Relaxed structures from a DFT study of these cases:
- a parallel bilayer of BN in Ab Bc stacking; under a vertical pressure of 2 GPa, sites lettered from the bottom, anions in capitals
- a parallel bilayer of BN midway between Ab Bc and Ab Ca stacking; under a vertical pressure of 2 GPa, sites lettered from the bottom, anions in capitals
- a parallel bilayer of BN in Ab Ab stacking; under a vertical pressure of 2 GPa, sites lettered from the bottom, anions in capitals
- a parallel bilayer of BN sliding from Ab Bc to Ab Ca stacking; under a vertical pressure of 2 GPa, sites lettered from the bottom, anions in capitals
- a parallel bilayer of BN with its upper layer shifted 1/6 of the cell's long diagonal from Ab Ab stacking; under a vertical pressure of 2 GPa, sites lettered from the bottom, anions in capitals
- a parallel bilayer of BN with its upper layer shifted 5/12 of the cell's long diagonal from Ab Ab stacking; under a vertical pressure of 2 GPa, sites lettered from the bottom, anions in capitals

They can include metastable forms, forms that only their symmetry keeps from distorting, and reference structures, such as a clean host or a free molecule. Many lattices were held, and may come from another functional.

A free-standing sheet (2 B and 2 N atoms), relaxed in r2SCAN+rVV10 under a vertical pressure of 2 GPa:
4
Lattice="2.1632 -1.2489 0 2.1632 1.2489 0 0 0 18" pbc="T T F"
N 0 0 7.299
B 1.442 0 7.301
N 0 0 10.701
B 1.442 0 10.699

A free-standing sheet (2 B and 2 N atoms), relaxed in r2SCAN+rVV10 with the layers' lateral shift held under a vertical pressure of 2 GPa:
4
Lattice="2.1632 -1.2489 0 2.1632 1.2489 0 0 0 18" pbc="T T F"
N 0 0 7.362
B 1.443 0 7.363
N 0.722 0 10.638
B 2.163 0 10.637

A free-standing sheet (2 B and 2 N atoms), relaxed in r2SCAN+rVV10 under a vertical pressure of 2 GPa:
4
Lattice="2.1632 -1.2489 0 2.1632 1.2489 0 0 0 18" pbc="T T F"
N 0 0 7.426
B 1.442 0 7.428
N 1.442 0 10.573
B 2.884 0 10.572

A free-standing sheet (2 B and 2 N atoms), relaxed in r2SCAN+rVV10 with the layers' lateral shift held under a vertical pressure of 2 GPa:
4
Lattice="2.1632 -1.2489 0 2.1632 1.2489 0 0 0 18" pbc="T T F"
N 0 0 7.417
B 1.442 0 7.419
N 1.802 0 10.583
B 3.245 0 10.582

A free-standing sheet (2 B and 2 N atoms), relaxed in r2SCAN+rVV10 with the layers' lateral shift held under a vertical pressure of 2 GPa:
4
Lattice="2.1632 -1.2489 0 2.1632 1.2489 0 0 0 18" pbc="T T F"
N 0 0 7.409
B 1.442 0 7.41
N 2.163 0 10.591
B 3.606 0 10.59

A free-standing sheet (2 B and 2 N atoms), relaxed in rev-vdW-DF2 under a vertical pressure of 2 GPa:
4
Lattice="2.1726 -1.2544 0 2.1726 1.2544 0 0 0 18" pbc="T T F"
N 0 0 7.308
B 1.448 0 7.308
N 0 0 10.692
B 1.448 0 10.692

A free-standing sheet (2 B and 2 N atoms), relaxed in rev-vdW-DF2 with the layers' lateral shift held under a vertical pressure of 2 GPa:
4
Lattice="2.1726 -1.2544 0 2.1726 1.2544 0 0 0 18" pbc="T T F"
N 0 0 7.369
B 1.449 0 7.37
N 0.725 0 10.631
B 2.172 0 10.63

A free-standing sheet (2 B and 2 N atoms), relaxed in rev-vdW-DF2 under a vertical pressure of 2 GPa:
4
Lattice="2.1726 -1.2544 0 2.1726 1.2544 0 0 0 18" pbc="T T F"
N 0 0 7.434
B 1.448 0 7.436
N 1.448 0 10.566
B 2.897 0 10.565

A free-standing sheet (2 B and 2 N atoms), relaxed in rev-vdW-DF2 with the layers' lateral shift held under a vertical pressure of 2 GPa:
4
Lattice="2.1726 -1.2544 0 2.1726 1.2544 0 0 0 18" pbc="T T F"
N 0 0 7.425
B 1.448 0 7.426
N 1.81 0 10.575
B 3.259 0 10.574

A free-standing sheet (2 B and 2 N atoms), relaxed in rev-vdW-DF2 with the layers' lateral shift held under a vertical pressure of 2 GPa:
4
Lattice="2.1726 -1.2544 0 2.1726 1.2544 0 0 0 18" pbc="T T F"
N 0 0 7.417
B 1.449 0 7.418
N 2.172 0 10.583
B 3.621 0 10.582

A free-standing sheet (2 B and 2 N atoms), relaxed in optB86b-vdW under a vertical pressure of 2 GPa:
4
Lattice="2.1739 -1.2551 0 2.1739 1.2551 0 0 0 18" pbc="T T F"
N 0 0 7.312
B 1.449 0 7.313
N 0 0 10.688
B 1.449 0 10.687

A free-standing sheet (2 B and 2 N atoms), relaxed in optB86b-vdW with the layers' lateral shift held under a vertical pressure of 2 GPa:
4
Lattice="2.1739 -1.2551 0 2.1739 1.2551 0 0 0 18" pbc="T T F"
N 0 0 7.375
B 1.45 0 7.375
N 0.725 0 10.625
B 2.173 0 10.625

A free-standing sheet (2 B and 2 N atoms), relaxed in optB86b-vdW under a vertical pressure of 2 GPa:
4
Lattice="2.1739 -1.2551 0 2.1739 1.2551 0 0 0 18" pbc="T T F"
N 0 0 7.44
B 1.449 0 7.441
N 1.449 0 10.56
B 2.899 0 10.559

A free-standing sheet (2 B and 2 N atoms), relaxed in optB86b-vdW with the layers' lateral shift held under a vertical pressure of 2 GPa:
4
Lattice="2.1739 -1.2551 0 2.1739 1.2551 0 0 0 18" pbc="T T F"
N 0 0 7.43
B 1.449 0 7.432
N 1.811 0 10.569
B 3.261 0 10.569

A free-standing sheet (2 B and 2 N atoms), relaxed in optB86b-vdW with the layers' lateral shift held under a vertical pressure of 2 GPa:
4
Lattice="2.1739 -1.2551 0 2.1739 1.2551 0 0 0 18" pbc="T T F"
N 0 0 7.422
B 1.449 0 7.423
N 2.174 0 10.578
B 3.623 0 10.577

A free-standing sheet (2 B and 2 N atoms), relaxed in LDA under a vertical pressure of 2 GPa:
4
Lattice="2.156 -1.2447 0 2.156 1.2447 0 0 0 18" pbc="T T F"
N 0 0 7.319
B 1.437 0 7.32
N 0 0 10.681
B 1.437 0 10.68

A free-standing sheet (2 B and 2 N atoms), relaxed in LDA with the layers' lateral shift held under a vertical pressure of 2 GPa:
4
Lattice="2.156 -1.2447 0 2.156 1.2447 0 0 0 18" pbc="T T F"
N 0 0 7.39
B 1.438 0 7.392
N 0.719 0 10.609
B 2.155 0 10.608

A free-standing sheet (2 B and 2 N atoms), relaxed in LDA under a vertical pressure of 2 GPa:
4
Lattice="2.156 -1.2447 0 2.156 1.2447 0 0 0 18" pbc="T T F"
N 0 0 7.465
B 1.437 0 7.468
N 1.437 0 10.534
B 2.875 0 10.532

A free-standing sheet (2 B and 2 N atoms), relaxed in LDA with the layers' lateral shift held under a vertical pressure of 2 GPa:
4
Lattice="2.156 -1.2447 0 2.156 1.2447 0 0 0 18" pbc="T T F"
N 0 0 7.454
B 1.437 0 7.457
N 1.796 0 10.545
B 3.234 0 10.543

A free-standing sheet (2 B and 2 N atoms), relaxed in LDA with the layers' lateral shift held under a vertical pressure of 2 GPa:
4
Lattice="2.156 -1.2447 0 2.156 1.2447 0 0 0 18" pbc="T T F"
N 0 0 7.446
B 1.437 0 7.448
N 2.156 0 10.554
B 3.593 0 10.552

A free-standing sheet (2 B and 2 N atoms), relaxed in r2SCAN+rVV10 with the layers' lateral shift held under a vertical pressure of 2 GPa:
4
Lattice="2.1632 -1.2489 0 2.1632 1.2489 0 0 0 18" pbc="T T F"
N 2.163 -1.249 7.391
B 1.442 0 7.392
N 2.163 0.312 10.609
B 3.606 0.313 10.608
